Relaxed structures from a DFT study of Ag at the Σ5 (210)[001] symmetric tilt grain boundary in fcc Cu

They can include metastable forms and reference structures, such as a clean host or a free molecule. Learned potentials proposed many of the starting structures, and made any amorphous part.

A periodic cell (AgCu179), relaxed in r2SCAN with the first 30 atoms held:
180
Lattice="10.727 0 0 3.5757 7.9954 0 0 0 24.6857" pbc="T T T"
Cu 2.682 3.903 0
Cu 6.257 3.903 0
Cu 9.833 3.903 0
Cu 4.47 7.901 0
Cu 8.045 7.901 0
Cu 11.621 7.901 0
Cu 4.47 2.358 1.133
Cu 8.045 2.358 1.133
Cu 11.621 2.358 1.133
Cu 6.257 6.355 1.133
Cu 9.833 6.355 1.133
Cu 13.409 6.355 1.133
Cu 2.682 0.771 1.672
Cu 6.257 0.771 1.672
Cu 9.833 0.771 1.672
Cu 4.47 4.769 1.672
Cu 8.045 4.769 1.672
Cu 11.621 4.769 1.672
Cu 2.682 0.771 23.013
Cu 6.257 0.771 23.013
Cu 9.833 0.771 23.013
Cu 4.47 4.769 23.013
Cu 8.045 4.769 23.013
Cu 11.621 4.769 23.013
Cu 4.47 2.358 23.553
Cu 8.045 2.358 23.553
Cu 11.621 2.358 23.553
Cu 6.257 6.355 23.553
Cu 9.833 6.355 23.553
Cu 13.409 6.355 23.553
Cu 2.685 3.203 2.556
Cu 6.257 3.204 2.557
Cu 9.831 3.201 2.556
Cu 4.47 7.203 2.56
Cu 8.044 7.2 2.558
Cu 11.622 7.198 2.56
Cu 0.892 1.562 3.403
Cu 4.473 1.561 3.397
Cu 8.042 1.558 3.397
Cu 2.685 5.562 3.399
Cu 6.256 5.562 3.399
Cu 9.829 5.558 3.396
Cu 4.473 3.978 4.15
Cu 8.041 3.975 4.148
Cu 11.62 3.98 4.134
Cu 9.833 7.967 4.149
Cu 6.258 7.977 4.153
Cu 13.406 7.973 4.157
Cu 2.69 2.377 4.953
Cu 6.259 2.374 4.959
Cu 9.821 2.376 4.954
Cu 4.472 6.379 4.963
Cu 8.044 6.374 4.958
Cu 11.618 6.367 4.964
Cu 0.891 0.773 5.784
Cu 4.485 0.765 5.769
Cu 8.029 0.76 5.772
Cu 2.689 4.771 5.767
Cu 6.259 4.768 5.772
Cu 9.822 4.771 5.767
Cu 4.482 3.169 6.549
Cu 11.617 3.189 6.493
Cu 6.263 7.167 6.548
Cu 8.033 3.169 6.551
Cu 9.831 7.161 6.559
Cu 13.402 7.156 6.554
Cu 9.787 1.544 7.338
Cu 2.722 1.552 7.334
Cu 6.258 1.564 7.377
Cu 4.486 5.561 7.362
Cu 8.031 5.573 7.365
Cu 11.615 5.557 7.374
Cu 2.725 4.009 8.16
Cu 6.259 3.96 8.186
Cu 9.783 4.01 8.162
Cu 4.472 7.915 8.169
Cu 8.048 7.965 8.183
Cu 11.612 7.954 8.19
Cu 4.457 2.389 8.948
Cu 8.055 2.382 8.95
Cu 6.266 6.375 8.942
Cu 9.82 6.391 8.949
Cu 13.407 6.384 8.941
Ag 11.617 2.398 8.952
Cu 2.713 0.716 9.816
Cu 9.799 0.711 9.825
Cu 6.252 0.756 9.78
Cu 8.039 4.745 9.791
Cu 4.473 4.756 9.789
Cu 11.616 4.817 9.811
Cu 2.709 3.202 10.745
Cu 6.252 3.196 10.665
Cu 4.477 7.184 10.668
Cu 8.053 7.182 10.68
Cu 11.597 7.187 10.7
Cu 9.803 3.188 10.751
Cu 4.487 1.599 11.229
Cu 8.014 1.6 11.231
Cu 2.692 5.62 11.227
Cu 6.259 5.606 11.225
Cu 9.812 5.597 11.232
Cu 0.898 1.563 11.296
Cu 2.691 0.041 12.371
Cu 6.247 0.046 12.367
Cu 9.824 0.046 12.372
Cu 4.486 4.059 12.366
Cu 8.02 4.052 12.368
Cu 11.62 4.056 12.362
Cu 0.892 1.598 13.537
Cu 4.467 1.598 13.494
Cu 8.04 1.596 13.495
Cu 2.679 5.593 13.492
Cu 6.256 5.599 13.494
Cu 9.829 5.593 13.495
Cu 2.684 3.187 14.03
Cu 6.253 3.185 14.041
Cu 9.826 3.185 14.03
Cu 4.466 7.182 14.037
Cu 8.045 7.182 14.041
Cu 11.615 7.18 14.036
Cu 2.687 0.751 14.931
Cu 6.254 0.751 14.924
Cu 9.822 0.751 14.931
Cu 8.041 4.75 14.924
Cu 11.618 4.746 14.922
Cu 4.468 4.751 14.923
Cu 4.468 2.392 15.764
Cu 8.041 2.391 15.763
Cu 11.618 2.396 15.78
Cu 6.255 6.389 15.764
Cu 9.831 6.386 15.763
Cu 13.405 6.387 15.761
Cu 2.681 3.972 16.515
Cu 6.255 3.972 16.517
Cu 9.829 3.971 16.515
Cu 4.467 7.97 16.514
Cu 8.046 7.968 16.518
Cu 11.616 7.968 16.517
Cu 2.682 1.573 17.329
Cu 6.256 1.573 17.326
Cu 9.829 1.573 17.328
Cu 4.467 5.572 17.325
Cu 8.043 5.57 17.326
Cu 11.619 5.569 17.325
Cu 4.468 3.179 18.14
Cu 8.043 3.178 18.139
Cu 11.619 3.18 18.145
Cu 6.256 7.176 18.138
Cu 9.832 7.175 18.139
Cu 13.407 7.176 18.137
Cu 0.892 0.776 18.912
Cu 4.469 0.776 18.913
Cu 8.043 0.776 18.913
Cu 2.681 4.774 18.912
Cu 6.256 4.775 18.913
Cu 9.831 4.774 18.913
Cu 2.681 2.382 19.727
Cu 6.256 2.382 19.726
Cu 9.831 2.382 19.727
Cu 4.468 6.38 19.725
Cu 8.044 6.38 19.726
Cu 11.62 6.379 19.725
Cu 4.469 3.981 20.536
Cu 8.044 3.981 20.536
Cu 11.62 3.982 20.538
Cu 6.257 7.979 20.535
Cu 9.833 7.979 20.536
Cu 13.408 7.979 20.535
Cu 0.894 1.564 21.287
Cu 4.47 1.564 21.287
Cu 8.045 1.564 21.287
Cu 2.682 5.562 21.287
Cu 6.257 5.562 21.287
Cu 9.833 5.562 21.287
Cu 2.682 3.204 22.128
Cu 6.257 3.204 22.127
Cu 9.833 3.204 22.127
Cu 4.469 7.202 22.127
Cu 8.045 7.202 22.127
Cu 11.621 7.202 22.127

A periodic cell (Cu180), relaxed in r2SCAN with the first 30 atoms held:
180
Lattice="10.727 0 0 3.5757 7.9954 0 0 0 24.6857" pbc="T T T"
Cu 2.682 3.903 0
Cu 6.257 3.903 0
Cu 9.833 3.903 0
Cu 4.47 7.901 0
Cu 8.045 7.901 0
Cu 11.621 7.901 0
Cu 4.47 2.358 1.133
Cu 8.045 2.358 1.133
Cu 11.621 2.358 1.133
Cu 6.257 6.355 1.133
Cu 9.833 6.355 1.133
Cu 13.409 6.355 1.133
Cu 2.682 0.771 1.672
Cu 6.257 0.771 1.672
Cu 9.833 0.771 1.672
Cu 4.47 4.769 1.672
Cu 8.045 4.769 1.672
Cu 11.621 4.769 1.672
Cu 2.682 0.771 23.013
Cu 6.257 0.771 23.013
Cu 9.833 0.771 23.013
Cu 4.47 4.769 23.013
Cu 8.045 4.769 23.013
Cu 11.621 4.769 23.013
Cu 4.47 2.358 23.553
Cu 8.045 2.358 23.553
Cu 11.621 2.358 23.553
Cu 6.257 6.355 23.553
Cu 9.833 6.355 23.553
Cu 13.409 6.355 23.553
Cu 2.682 3.205 2.562
Cu 6.258 3.205 2.562
Cu 9.833 3.205 2.562
Cu 4.47 7.203 2.562
Cu 8.045 7.203 2.562
Cu 11.621 7.203 2.562
Cu 0.893 1.567 3.403
Cu 4.469 1.567 3.403
Cu 8.045 1.567 3.403
Cu 2.681 5.565 3.404
Cu 6.257 5.565 3.404
Cu 9.833 5.565 3.403
Cu 4.469 3.984 4.157
Cu 8.045 3.983 4.157
Cu 11.62 3.984 4.157
Cu 6.257 7.981 4.157
Cu 9.832 7.981 4.157
Cu 13.408 7.981 4.157
Cu 2.681 2.386 4.968
Cu 6.257 2.385 4.968
Cu 9.832 2.386 4.968
Cu 4.469 6.383 4.968
Cu 8.044 6.383 4.968
Cu 11.62 6.383 4.968
Cu 0.893 0.781 5.782
Cu 4.468 0.781 5.782
Cu 8.044 0.781 5.783
Cu 2.68 4.779 5.782
Cu 6.256 4.779 5.782
Cu 9.832 4.779 5.782
Cu 4.468 3.182 6.558
Cu 8.044 3.182 6.559
Cu 11.62 3.182 6.559
Cu 6.256 7.18 6.559
Cu 9.832 7.18 6.559
Cu 13.407 7.18 6.559
Cu 2.68 1.577 7.372
Cu 6.256 1.577 7.373
Cu 9.831 1.577 7.373
Cu 4.468 5.575 7.372
Cu 8.044 5.575 7.372
Cu 11.619 5.575 7.373
Cu 2.68 3.977 8.184
Cu 6.255 3.977 8.184
Cu 9.831 3.977 8.184
Cu 4.468 7.975 8.184
Cu 8.043 7.975 8.184
Cu 11.619 7.975 8.184
Cu 4.468 2.396 8.938
Cu 8.043 2.395 8.938
Cu 11.619 2.396 8.938
Cu 6.255 6.393 8.937
Cu 9.831 6.393 8.938
Cu 13.407 6.393 8.938
Cu 2.679 0.758 9.778
Cu 6.255 0.758 9.779
Cu 9.83 0.758 9.779
Cu 4.467 4.756 9.779
Cu 8.043 4.756 9.779
Cu 11.618 4.756 9.779
Cu 2.679 3.193 10.665
Cu 6.255 3.192 10.666
Cu 9.831 3.192 10.665
Cu 4.467 7.19 10.666
Cu 8.043 7.19 10.666
Cu 11.618 7.19 10.666
Cu 0.891 1.605 11.209
Cu 4.466 1.605 11.209
Cu 8.042 1.605 11.209
Cu 2.679 5.603 11.209
Cu 6.255 5.603 11.209
Cu 9.83 5.601 11.209
Cu 2.679 0.056 12.341
Cu 6.255 0.057 12.342
Cu 9.829 0.057 12.342
Cu 4.467 4.055 12.342
Cu 8.042 4.052 12.342
Cu 11.618 4.055 12.342
Cu 0.892 1.61 13.475
Cu 4.467 1.609 13.475
Cu 8.043 1.61 13.475
Cu 2.679 5.607 13.475
Cu 6.255 5.607 13.475
Cu 9.831 5.607 13.475
Cu 2.679 3.197 14.018
Cu 6.254 3.197 14.018
Cu 9.83 3.197 14.018
Cu 4.467 7.195 14.017
Cu 8.043 7.194 14.016
Cu 11.618 7.194 14.017
Cu 2.679 0.762 14.905
Cu 6.255 0.762 14.905
Cu 9.831 0.762 14.905
Cu 4.467 4.76 14.905
Cu 8.043 4.76 14.905
Cu 11.618 4.76 14.905
Cu 4.467 2.401 15.746
Cu 8.043 2.4 15.746
Cu 11.618 2.401 15.746
Cu 6.255 6.398 15.746
Cu 9.83 6.398 15.746
Cu 13.406 6.399 15.746
Cu 2.679 3.981 16.5
Cu 6.255 3.98 16.5
Cu 9.831 3.98 16.5
Cu 4.468 7.978 16.5
Cu 8.043 7.978 16.5
Cu 11.619 7.978 16.5
Cu 2.68 1.581 17.311
Cu 6.255 1.581 17.311
Cu 9.832 1.581 17.311
Cu 4.468 5.579 17.312
Cu 8.043 5.579 17.312
Cu 11.619 5.579 17.311
Cu 4.468 3.185 18.126
Cu 8.044 3.185 18.126
Cu 11.619 3.185 18.126
Cu 6.256 7.183 18.126
Cu 9.832 7.183 18.126
Cu 13.407 7.183 18.126
Cu 0.893 0.782 18.902
Cu 4.468 0.782 18.902
Cu 8.044 0.782 18.902
Cu 2.68 4.78 18.902
Cu 6.256 4.78 18.902
Cu 9.832 4.78 18.902
Cu 2.681 2.387 19.717
Cu 6.256 2.387 19.716
Cu 9.832 2.387 19.717
Cu 4.469 6.384 19.717
Cu 8.044 6.384 19.717
Cu 11.62 6.385 19.717
Cu 4.469 3.985 20.528
Cu 8.045 3.985 20.528
Cu 11.62 3.985 20.528
Cu 6.257 7.983 20.529
Cu 9.833 7.983 20.528
Cu 13.408 7.983 20.528
Cu 0.894 1.567 21.282
Cu 4.47 1.567 21.282
Cu 8.045 1.567 21.282
Cu 2.682 5.564 21.282
Cu 6.257 5.564 21.282
Cu 9.833 5.564 21.282
Cu 2.682 3.205 22.123
Cu 6.257 3.205 22.123
Cu 9.833 3.205 22.123
Cu 4.47 7.203 22.123
Cu 8.045 7.203 22.123
Cu 11.621 7.203 22.123

A slab (AgCu179), relaxed in r2SCAN with the first 30 atoms held:
180
Lattice="10.727 0 0 3.5757 7.9954 0 0 0 36.25" pbc="T T F"
Cu 2.678 0.809 16.051
Cu 6.254 0.809 16.051
Cu 9.829 0.809 16.051
Cu 4.466 4.806 16.051
Cu 8.042 4.806 16.051
Cu 11.617 4.806 16.051
Cu 4.466 2.399 16.594
Cu 8.042 2.399 16.594
Cu 11.617 2.399 16.594
Cu 6.254 6.396 16.594
Cu 9.829 6.396 16.594
Cu 13.405 6.396 16.594
Cu 2.678 3.949 17.728
Cu 6.254 3.949 17.728
Cu 9.829 3.949 17.728
Cu 4.466 7.947 17.728
Cu 8.042 7.947 17.728
Cu 11.617 7.947 17.728
Cu 4.466 2.401 18.861
Cu 8.042 2.401 18.861
Cu 11.617 2.401 18.861
Cu 6.254 6.399 18.861
Cu 9.829 6.399 18.861
Cu 13.405 6.399 18.861
Cu 2.678 0.811 19.405
Cu 6.254 0.811 19.405
Cu 9.829 0.811 19.405
Cu 4.466 4.809 19.405
Cu 8.042 4.809 19.405
Cu 11.617 4.809 19.405
Cu 0.888 1.623 6.491
Cu 4.464 1.624 6.491
Cu 8.04 1.623 6.491
Cu 2.676 5.621 6.491
Cu 6.252 5.621 6.491
Cu 9.827 5.621 6.491
Cu 2.676 3.205 7.165
Cu 6.252 3.205 7.165
Cu 9.827 3.205 7.164
Cu 4.464 7.202 7.165
Cu 8.039 7.203 7.164
Cu 11.615 7.203 7.165
Cu 2.676 0.789 7.913
Cu 6.252 0.789 7.913
Cu 9.828 0.789 7.913
Cu 4.464 4.787 7.913
Cu 8.04 4.787 7.913
Cu 11.615 4.787 7.913
Cu 4.464 2.423 8.768
Cu 8.04 2.423 8.768
Cu 11.615 2.424 8.768
Cu 6.252 6.421 8.768
Cu 9.828 6.421 8.768
Cu 13.403 6.421 8.768
Cu 0.889 0.019 9.561
Cu 4.464 0.019 9.56
Cu 8.04 0.019 9.56
Cu 2.677 4.017 9.56
Cu 6.252 4.017 9.56
Cu 9.828 4.017 9.561
Cu 2.677 1.608 10.351
Cu 6.253 1.608 10.351
Cu 9.829 1.608 10.351
Cu 4.465 5.606 10.351
Cu 8.041 5.606 10.351
Cu 11.617 5.606 10.351
Cu 4.466 3.207 11.158
Cu 8.041 3.208 11.158
Cu 11.617 3.208 11.158
Cu 6.253 7.205 11.158
Cu 9.829 7.205 11.158
Cu 13.405 7.205 11.158
Cu 0.89 0.813 11.952
Cu 4.466 0.813 11.952
Cu 8.041 0.813 11.952
Cu 2.678 4.811 11.952
Cu 6.253 4.811 11.952
Cu 9.829 4.811 11.952
Cu 2.678 2.418 12.757
Cu 6.253 2.418 12.757
Cu 9.829 2.418 12.756
Cu 4.465 6.416 12.757
Cu 8.041 6.416 12.757
Cu 11.617 6.416 12.757
Cu 2.678 0.019 13.564
Cu 6.253 0.019 13.564
Cu 9.829 0.019 13.564
Cu 4.465 4.016 13.564
Cu 8.041 4.016 13.564
Cu 11.617 4.016 13.564
Cu 0.89 1.603 14.327
Cu 4.465 1.603 14.327
Cu 8.041 1.603 14.327
Cu 2.677 5.601 14.327
Cu 6.253 5.6 14.327
Cu 9.829 5.6 14.327
Cu 2.678 3.241 15.162
Cu 6.254 3.241 15.162
Cu 9.83 3.241 15.162
Cu 4.466 7.239 15.162
Cu 8.042 7.239 15.162
Cu 11.617 7.239 15.162
Cu 2.678 3.24 20.294
Cu 6.253 3.24 20.294
Cu 9.83 3.24 20.294
Cu 4.466 7.238 20.293
Cu 8.042 7.238 20.294
Cu 11.617 7.238 20.294
Cu 0.89 1.602 21.134
Cu 4.465 1.601 21.134
Cu 8.041 1.602 21.133
Cu 2.677 5.6 21.132
Cu 6.253 5.599 21.132
Cu 9.829 5.599 21.133
Cu 2.676 0.018 21.884
Cu 6.252 0.018 21.886
Cu 9.828 0.018 21.885
Cu 4.463 4.015 21.886
Cu 8.04 4.016 21.885
Cu 11.617 4.016 21.885
Cu 2.676 2.416 22.705
Cu 6.25 2.417 22.703
Cu 9.828 2.417 22.702
Cu 4.463 6.415 22.701
Cu 8.039 6.415 22.7
Cu 11.615 6.416 22.703
Cu 0.89 0.809 23.51
Cu 4.461 0.809 23.51
Cu 8.039 0.81 23.507
Cu 2.675 4.809 23.506
Cu 6.25 4.808 23.505
Cu 9.828 4.808 23.505
Cu 4.461 3.21 24.292
Cu 8.039 3.211 24.289
Cu 11.617 3.21 24.291
Cu 6.251 7.208 24.29
Cu 9.825 7.209 24.291
Cu 13.405 7.209 24.291
Cu 2.674 1.604 25.112
Cu 6.248 1.607 25.101
Cu 9.829 1.607 25.101
Cu 4.462 5.606 25.1
Cu 8.038 5.606 25.098
Cu 11.615 5.606 25.101
Cu 0.89 0.005 25.912
Cu 4.457 0.005 25.912
Cu 8.038 0.003 25.901
Cu 2.673 4.002 25.904
Cu 6.249 4.003 25.9
Cu 9.827 4.003 25.898
Cu 4.457 2.414 26.694
Cu 8.038 2.417 26.686
Cu 11.615 2.416 26.693
Cu 6.248 6.416 26.691
Cu 9.824 6.415 26.692
Cu 13.401 6.415 26.693
Cu 2.671 0.814 27.527
Cu 6.255 0.819 27.485
Cu 9.819 0.82 27.486
Cu 4.457 4.816 27.484
Cu 8.039 4.821 27.48
Cu 11.612 4.82 27.486
Cu 2.67 3.186 28.348
Cu 6.259 3.188 28.332
Cu 9.816 3.199 28.33
Cu 4.461 7.184 28.342
Cu 8.034 7.188 28.341
Cu 11.612 7.182 28.343
Cu 0.842 1.632 29.079
Cu 4.498 1.629 29.078
Cu 8.04 1.605 29.087
Cu 2.673 5.603 29.089
Cu 6.251 5.577 29.067
Cu 9.819 5.609 29.088
Cu 6.25 0.023 29.769
Cu 9.823 0.017 29.77
Cu 4.463 4.026 29.765
Cu 8.041 4.022 29.766
Cu 11.604 4.033 29.766
Ag 2.669 0.04 30.088

A slab (AgCu180), relaxed in r2SCAN with the first 30 atoms held:
181
Lattice="10.727 0 0 3.5757 7.9954 0 0 0 36.25" pbc="T T F"
Cu 2.678 0.809 16.051
Cu 6.254 0.809 16.051
Cu 9.829 0.809 16.051
Cu 4.466 4.806 16.051
Cu 8.042 4.806 16.051
Cu 11.617 4.806 16.051
Cu 4.466 2.399 16.594
Cu 8.042 2.399 16.594
Cu 11.617 2.399 16.594
Cu 6.254 6.396 16.594
Cu 9.829 6.396 16.594
Cu 13.405 6.396 16.594
Cu 2.678 3.949 17.728
Cu 6.254 3.949 17.728
Cu 9.829 3.949 17.728
Cu 4.466 7.947 17.728
Cu 8.042 7.947 17.728
Cu 11.617 7.947 17.728
Cu 4.466 2.401 18.861
Cu 8.042 2.401 18.861
Cu 11.617 2.401 18.861
Cu 6.254 6.399 18.861
Cu 9.829 6.399 18.861
Cu 13.405 6.399 18.861
Cu 2.678 0.811 19.405
Cu 6.254 0.811 19.405
Cu 9.829 0.811 19.405
Cu 4.466 4.809 19.405
Cu 8.042 4.809 19.405
Cu 11.617 4.809 19.405
Cu 0.887 1.622 6.49
Cu 4.463 1.623 6.491
Cu 8.039 1.622 6.49
Cu 2.675 5.62 6.491
Cu 6.251 5.62 6.491
Cu 9.827 5.62 6.49
Cu 2.675 3.204 7.164
Cu 6.252 3.204 7.164
Cu 9.827 3.204 7.163
Cu 4.463 7.202 7.164
Cu 8.039 7.201 7.164
Cu 11.614 7.201 7.164
Cu 2.675 0.788 7.913
Cu 6.251 0.788 7.913
Cu 9.827 0.788 7.912
Cu 4.463 4.786 7.913
Cu 8.039 4.786 7.912
Cu 11.614 4.786 7.912
Cu 4.464 2.422 8.768
Cu 8.04 2.422 8.768
Cu 11.615 2.422 8.768
Cu 6.252 6.42 8.768
Cu 9.827 6.42 8.767
Cu 13.403 6.42 8.768
Cu 0.888 0.018 9.561
Cu 4.464 0.018 9.56
Cu 8.04 0.018 9.56
Cu 2.676 4.015 9.56
Cu 6.252 4.015 9.561
Cu 9.827 4.015 9.56
Cu 2.677 1.607 10.351
Cu 6.253 1.607 10.351
Cu 9.828 1.607 10.35
Cu 4.465 5.605 10.351
Cu 8.041 5.605 10.351
Cu 11.616 5.604 10.351
Cu 4.465 3.207 11.158
Cu 8.041 3.207 11.158
Cu 11.616 3.207 11.158
Cu 6.253 7.204 11.158
Cu 9.829 7.204 11.158
Cu 13.404 7.204 11.158
Cu 0.889 0.812 11.953
Cu 4.465 0.812 11.952
Cu 8.041 0.812 11.953
Cu 2.677 4.81 11.953
Cu 6.253 4.81 11.953
Cu 9.829 4.809 11.953
Cu 2.677 2.417 12.757
Cu 6.253 2.417 12.757
Cu 9.828 2.417 12.756
Cu 4.465 6.415 12.757
Cu 8.041 6.415 12.757
Cu 11.616 6.415 12.756
Cu 2.677 0.018 13.564
Cu 6.253 0.018 13.564
Cu 9.829 0.018 13.565
Cu 4.465 4.015 13.564
Cu 8.041 4.015 13.565
Cu 11.616 4.015 13.565
Cu 0.889 1.602 14.327
Cu 4.465 1.602 14.326
Cu 8.041 1.602 14.327
Cu 2.677 5.6 14.327
Cu 6.253 5.6 14.327
Cu 9.829 5.6 14.327
Cu 2.678 3.241 15.162
Cu 6.254 3.241 15.162
Cu 9.83 3.241 15.161
Cu 4.466 7.239 15.162
Cu 8.042 7.239 15.162
Cu 11.617 7.239 15.162
Cu 2.678 3.24 20.293
Cu 6.254 3.241 20.293
Cu 9.829 3.241 20.291
Cu 4.466 7.239 20.293
Cu 8.042 7.239 20.294
Cu 11.617 7.239 20.293
Cu 0.889 1.601 21.133
Cu 4.466 1.602 21.133
Cu 8.04 1.602 21.133
Cu 2.677 5.6 21.132
Cu 6.254 5.6 21.132
Cu 9.829 5.599 21.134
Cu 2.677 0.019 21.885
Cu 6.252 0.018 21.887
Cu 9.827 0.018 21.885
Cu 4.464 4.016 21.884
Cu 8.041 4.016 21.887
Cu 11.615 4.015 21.886
Cu 2.676 2.417 22.702
Cu 6.252 2.418 22.702
Cu 9.827 2.417 22.699
Cu 4.463 6.416 22.7
Cu 8.041 6.416 22.7
Cu 11.614 6.416 22.7
Cu 0.887 0.811 23.508
Cu 4.464 0.81 23.509
Cu 8.038 0.81 23.509
Cu 2.675 4.809 23.504
Cu 6.251 4.809 23.505
Cu 9.828 4.806 23.511
Cu 4.463 3.211 24.288
Cu 8.039 3.21 24.293
Cu 11.614 3.21 24.294
Cu 6.253 7.21 24.289
Cu 9.826 7.207 24.295
Cu 13.401 7.21 24.292
Cu 2.675 1.608 25.103
Cu 6.252 1.608 25.104
Cu 9.825 1.608 25.099
Cu 4.462 5.609 25.098
Cu 8.04 5.606 25.097
Cu 11.614 5.607 25.1
Cu 0.889 0.007 25.902
Cu 4.465 0.004 25.908
Cu 8.034 0.003 25.908
Cu 2.675 4.005 25.897
Cu 6.249 4.003 25.897
Cu 9.826 4.001 25.91
Cu 4.462 2.414 26.686
Cu 8.035 2.414 26.703
Cu 11.614 2.414 26.701
Cu 6.25 6.417 26.686
Cu 9.824 6.409 26.702
Cu 13.401 6.42 26.693
Cu 2.672 0.821 27.494
Cu 6.251 0.819 27.496
Cu 9.823 0.815 27.483
Cu 4.462 4.823 27.479
Cu 8.028 4.822 27.486
Cu 11.62 4.824 27.486
Cu 2.682 3.195 28.327
Cu 6.237 3.191 28.331
Cu 9.825 3.216 28.313
Cu 4.461 7.191 28.338
Cu 8.036 7.178 28.342
Cu 11.611 7.182 28.35
Cu 0.919 1.601 29.114
Cu 4.458 1.605 29.087
Cu 8.005 1.599 29.114
Cu 2.682 5.614 29.081
Cu 6.239 5.606 29.081
Cu 9.824 5.601 29.109
Cu 2.686 0.008 29.776
Cu 6.232 0.013 29.778
Cu 9.826 0.016 29.794
Cu 4.457 4.027 29.763
Cu 7.999 4.034 29.787
Cu 11.651 4.037 29.788
Ag 9.827 2.452 30.82

A slab (AgCu179), relaxed in r2SCAN with the first 30 atoms held:
180
Lattice="10.727 0 0 3.5757 7.9954 0 0 0 36.25" pbc="T T F"
Cu 2.678 0.809 16.051
Cu 6.254 0.809 16.051
Cu 9.829 0.809 16.051
Cu 4.466 4.806 16.051
Cu 8.042 4.806 16.051
Cu 11.617 4.806 16.051
Cu 4.466 2.399 16.594
Cu 8.042 2.399 16.594
Cu 11.617 2.399 16.594
Cu 6.254 6.396 16.594
Cu 9.829 6.396 16.594
Cu 13.405 6.396 16.594
Cu 2.678 3.949 17.728
Cu 6.254 3.949 17.728
Cu 9.829 3.949 17.728
Cu 4.466 7.947 17.728
Cu 8.042 7.947 17.728
Cu 11.617 7.947 17.728
Cu 4.466 2.401 18.861
Cu 8.042 2.401 18.861
Cu 11.617 2.401 18.861
Cu 6.254 6.399 18.861
Cu 9.829 6.399 18.861
Cu 13.405 6.399 18.861
Cu 2.678 0.811 19.405
Cu 6.254 0.811 19.405
Cu 9.829 0.811 19.405
Cu 4.466 4.809 19.405
Cu 8.042 4.809 19.405
Cu 11.617 4.809 19.405
Ag 2.676 0.062 5.43
Cu 0.85 1.637 6.47
Cu 4.503 1.641 6.469
Cu 8.037 1.624 6.493
Cu 2.659 5.609 6.478
Cu 6.255 5.617 6.462
Cu 9.84 5.606 6.479
Cu 2.674 3.201 7.143
Cu 4.431 7.194 7.14
Cu 8.073 7.198 7.139
Cu 6.263 3.215 7.17
Cu 9.816 3.207 7.17
Cu 11.613 7.201 7.165
Cu 2.676 0.816 7.942
Cu 6.261 0.795 7.928
Cu 9.816 0.792 7.925
Cu 4.463 4.782 7.902
Cu 8.04 4.795 7.916
Cu 11.614 4.779 7.912
Cu 4.472 2.427 8.769
Cu 8.04 2.426 8.775
Cu 11.606 2.425 8.771
Cu 6.25 6.414 8.773
Cu 9.827 6.419 8.762
Cu 13.404 6.416 8.76
Cu 0.886 0.014 9.552
Cu 4.466 0.015 9.552
Cu 8.04 0.014 9.566
Cu 2.676 4.008 9.551
Cu 6.253 4.021 9.559
Cu 9.828 4.017 9.566
Cu 2.677 1.606 10.344
Cu 4.461 5.602 10.346
Cu 11.618 5.603 10.347
Cu 6.254 1.61 10.357
Cu 9.828 1.608 10.358
Cu 8.043 5.608 10.352
Cu 4.466 3.208 11.16
Cu 8.04 3.209 11.162
Cu 11.618 3.208 11.163
Cu 6.252 7.205 11.163
Cu 9.829 7.205 11.157
Cu 13.406 7.204 11.157
Cu 4.464 0.811 11.95
Cu 2.677 4.808 11.948
Cu 0.891 0.811 11.95
Cu 8.041 0.812 11.955
Cu 6.252 4.811 11.95
Cu 9.83 4.81 11.954
Cu 2.679 2.416 12.753
Cu 6.252 2.418 12.759
Cu 9.829 2.419 12.759
Cu 4.465 6.415 12.754
Cu 8.041 6.416 12.756
Cu 11.617 6.415 12.754
Cu 2.677 0.018 13.569
Cu 6.253 0.018 13.564
Cu 9.83 0.019 13.565
Cu 4.465 4.016 13.566
Cu 8.04 4.016 13.566
Cu 11.618 4.016 13.568
Cu 0.891 1.602 14.326
Cu 4.465 1.602 14.326
Cu 8.04 1.602 14.327
Cu 2.678 5.6 14.324
Cu 6.253 5.6 14.326
Cu 9.829 5.6 14.326
Cu 2.679 3.241 15.161
Cu 6.254 3.241 15.164
Cu 9.83 3.241 15.163
Cu 4.466 7.238 15.162
Cu 8.042 7.238 15.161
Cu 11.617 7.238 15.161
Cu 2.677 3.241 20.293
Cu 6.254 3.24 20.296
Cu 9.83 3.241 20.295
Cu 4.466 7.241 20.293
Cu 8.042 7.24 20.293
Cu 11.617 7.24 20.294
Cu 0.89 1.604 21.134
Cu 4.464 1.604 21.133
Cu 8.042 1.604 21.134
Cu 2.678 5.602 21.131
Cu 6.253 5.601 21.131
Cu 9.83 5.602 21.133
Cu 2.677 0.021 21.887
Cu 6.252 0.022 21.886
Cu 9.829 0.021 21.886
Cu 4.464 4.018 21.883
Cu 8.041 4.018 21.885
Cu 11.617 4.019 21.886
Cu 2.676 2.421 22.704
Cu 6.251 2.419 22.704
Cu 9.83 2.42 22.705
Cu 4.466 6.42 22.7
Cu 8.039 6.418 22.701
Cu 11.616 6.421 22.702
Cu 0.892 0.815 23.509
Cu 4.461 0.814 23.508
Cu 8.039 0.814 23.509
Cu 2.679 4.815 23.504
Cu 6.251 4.81 23.503
Cu 9.827 4.812 23.506
Cu 4.463 3.215 24.291
Cu 8.039 3.213 24.29
Cu 11.618 3.217 24.295
Cu 6.252 7.211 24.296
Cu 9.824 7.214 24.292
Cu 13.407 7.215 24.293
Cu 2.677 1.61 25.11
Cu 6.245 1.611 25.106
Cu 9.833 1.612 25.106
Cu 4.469 5.613 25.099
Cu 8.035 5.609 25.102
Cu 11.615 5.613 25.097
Cu 0.897 0.013 25.909
Cu 4.453 0.012 25.91
Cu 8.039 0.013 25.904
Cu 2.678 4.014 25.899
Cu 6.248 4.007 25.903
Cu 9.827 4.008 25.903
Cu 4.45 2.42 26.695
Cu 8.038 2.422 26.689
Cu 11.626 2.421 26.693
Cu 6.25 6.431 26.706
Cu 9.822 6.42 26.687
Cu 13.406 6.423 26.687
Cu 6.245 0.821 27.487
Cu 9.832 0.827 27.487
Cu 4.458 4.83 27.483
Cu 8.039 4.827 27.485
Cu 11.615 4.828 27.48
Cu 2.672 0.8 27.557
Cu 2.672 3.189 28.336
Cu 6.251 3.183 28.338
Cu 9.825 3.203 28.336
Cu 4.493 7.205 28.349
Cu 8.006 7.202 28.349
Cu 11.614 7.183 28.327
Cu 6.246 5.58 29.041
Cu 0.874 1.621 29.06
Cu 4.467 1.611 29.058
Cu 8.042 1.614 29.078
Cu 2.688 5.616 29.078
Cu 9.815 5.618 29.08
Cu 6.264 0.026 29.748
Cu 9.813 0.025 29.748
Cu 4.458 4.02 29.758
Cu 8.037 4.027 29.761
Cu 11.617 4.039 29.756
